Relaxed surfaces of Pa2Co6B (Fm-3m)

Miller indices refer to the conventional cell with roughly a = 7.7 Å. A slab's termination, or an adsorbate's site, needn't be the most stable one. Unless it was free, the lattice is the bulk crystal's, which may come from another functional.

A (111) slab (3 B, 18 Co and 6 Pa atoms, net moment 7.1 μB), relaxed in r2SCAN:
27
Lattice="5.4249 0 0 -2.7125 4.6981 0 0 0 26.6453" pbc="T T F"
Pa 0 0 7.63
Co 2.712 0.095 7.781
Co 1.438 2.302 7.781
Co 3.987 2.302 7.781
B 0 3.132 8.843
Co 0 1.502 10.006
Pa 2.712 1.566 9.983
Co -1.412 3.947 10.006
Co 1.412 3.947 10.006
Co 1.308 0.755 12.183
Co 4.117 0.755 12.183
Pa 0 3.132 12.203
Co 2.712 3.188 12.183
B 2.712 1.566 13.323
Pa 0 0 14.442
Co -1.308 2.377 14.462
Co 1.308 2.377 14.462
Co 0 4.642 14.462
Co 0 1.63 16.639
Co -1.301 3.883 16.639
Co 1.301 3.883 16.639
Pa 2.712 1.566 16.662
B 0 0 17.802
Co 1.438 0.83 18.864
Co 3.987 0.83 18.864
Co 2.712 3.037 18.864
Pa 0 3.132 19.015

A (110) slab (4 B, 24 Co and 8 Pa atoms, net moment 6.5 μB), relaxed in r2SCAN:
36
Lattice="5.4249 0 0 0 7.672 0 0 0 26.262" pbc="T T F"
Co 1.37 0 8.09
Co 4.055 0 8.09
Pa 0 1.859 8.947
B 2.712 3.836 8.94
Pa 0 5.813 8.947
Co 2.712 1.901 9.189
Co 2.712 5.771 9.189
Co 1.262 3.836 10.328
Co 4.163 3.836 10.328
Co 1.397 0 10.507
Co 4.028 0 10.507
Co 0 1.998 11.735
Co 0 5.674 11.735
Pa 2.712 1.944 11.752
Pa 2.712 5.728 11.752
B 0 0 11.86
Co 1.294 3.836 13.034
Co 4.131 3.836 13.034
Co 1.419 0 13.228
Co 4.006 0 13.228
B 2.712 3.836 14.402
Co 2.712 1.838 14.527
Pa 0 1.892 14.51
Pa 0 5.78 14.51
Co 2.712 5.834 14.527
Co 1.316 3.836 15.755
Co 4.109 3.836 15.755
Co 1.45 0 15.934
Co 3.974 0 15.934
Co 0 1.935 17.073
Co 0 5.737 17.073
B 0 0 17.322
Pa 2.712 1.977 17.315
Pa 2.712 5.695 17.315
Co 1.342 3.836 18.172
Co 4.083 3.836 18.172

A (331) slab (6 B, 36 Co and 12 Pa atoms, net moment 15.4 μB), relaxed in r2SCAN:
54
Lattice="5.4249 0 0 2.7125 11.8233 0 0 0 27.026" pbc="T T F"
Co 1.462 1.065 7.987
Co 3.964 1.065 7.987
Pa 2.713 3.199 8.632
Co 5.425 3.229 8.895
B 5.425 1.272 9.249
Pa 5.425 11.264 9.39
Co 1.275 5.261 9.587
Co 4.15 5.261 9.587
Co 2.712 11.15 9.629
Pa 5.425 7.42 10.227
Co 2.713 7.537 10.361
Co 1.445 1.609 10.56
Co 3.98 1.609 10.56
B 2.712 5.631 10.874
Co 4.099 9.593 11.074
Co 6.751 9.593 11.074
Co 2.713 3.709 11.427
Pa 5.425 3.744 11.429
Co 2.712 0.045 12.157
Co 4.12 5.926 12.25
Co 6.73 5.926 12.25
Pa 2.712 11.811 12.185
B 5.425 9.947 12.53
Co 5.425 8.024 12.941
Pa 2.712 8.09 12.972
Co 1.399 2.164 13.113
Co 4.026 2.164 13.113
Co 4.026 10.282 13.913
Co 6.823 10.282 13.913
Pa 2.713 4.355 14.054
Co 5.425 4.421 14.084
B 5.425 2.499 14.496
Pa 2.713 0.635 14.841
Co 4.12 6.52 14.776
Co 6.73 6.52 14.776
Co 5.425 0.578 14.869
Co 2.712 8.737 15.599
Pa 5.425 8.701 15.597
Co 1.326 2.852 15.952
Co 4.099 2.852 15.952
B 2.712 6.814 16.152
Co 3.98 10.836 16.466
Co 6.869 10.837 16.466
Co 2.712 4.909 16.665
Pa 5.425 5.026 16.799
Co 2.713 1.295 17.397
Co 4.15 7.184 17.439
Co 6.7 7.184 17.439
Pa 5.425 1.182 17.636
B 5.425 11.174 17.777
Co 5.425 9.217 18.131
Pa 2.712 9.247 18.394
Co 3.963 11.381 19.039
Co 6.886 11.381 19.039

A (311) slab (5 B, 30 Co and 10 Pa atoms, net moment 8.4 μB), relaxed in r2SCAN:
45
Lattice="5.4249 0 0 -2.7125 8.9962 0 0 0 25.9468" pbc="T T F"
Pa 0 8.038 7.807
Co 1.414 3.57 7.95
Co 4.01 3.57 7.95
B 0 4.942 8.183
Co 2.712 7.918 8.19
Pa 0 1.558 8.605
Co 2.712 1.447 8.725
Co -1.356 6.097 8.95
Co 1.356 6.097 8.95
Co 0 3.995 10.103
Pa 2.712 4.006 10.083
Co -1.375 8.598 10.063
Co 1.375 8.598 10.063
B 2.712 0.911 10.62
Pa 0 6.52 11.21
Co 2.713 6.589 11.194
Co 1.269 2.067 11.279
Co 4.156 2.067 11.279
Pa 0 0.015 12.4
Co -1.317 4.44 12.381
Co 1.317 4.44 12.381
Co 0 8.98 12.408
B 2.712 5.725 12.973
Pa 2.712 2.438 13.547
Co 0 2.47 13.539
Co -1.317 7.01 13.566
Co 1.317 7.01 13.566
Co 1.443 0.387 14.668
Co 3.982 0.387 14.668
Pa 0 4.929 14.737
Co 2.712 4.861 14.753
B 0 1.542 15.327
Co 0 7.455 15.844
Co 1.375 2.852 15.884
Co 4.05 2.851 15.884
Pa 2.713 7.443 15.864
Co -1.356 5.353 16.997
Co 1.356 5.353 16.996
Co 0 1.006 17.221
Pa 2.713 0.896 17.342
Co 2.713 3.532 17.757
B 0 6.507 17.764
Co -1.414 7.88 17.997
Co 1.415 7.879 17.997
Pa 0 3.411 18.139
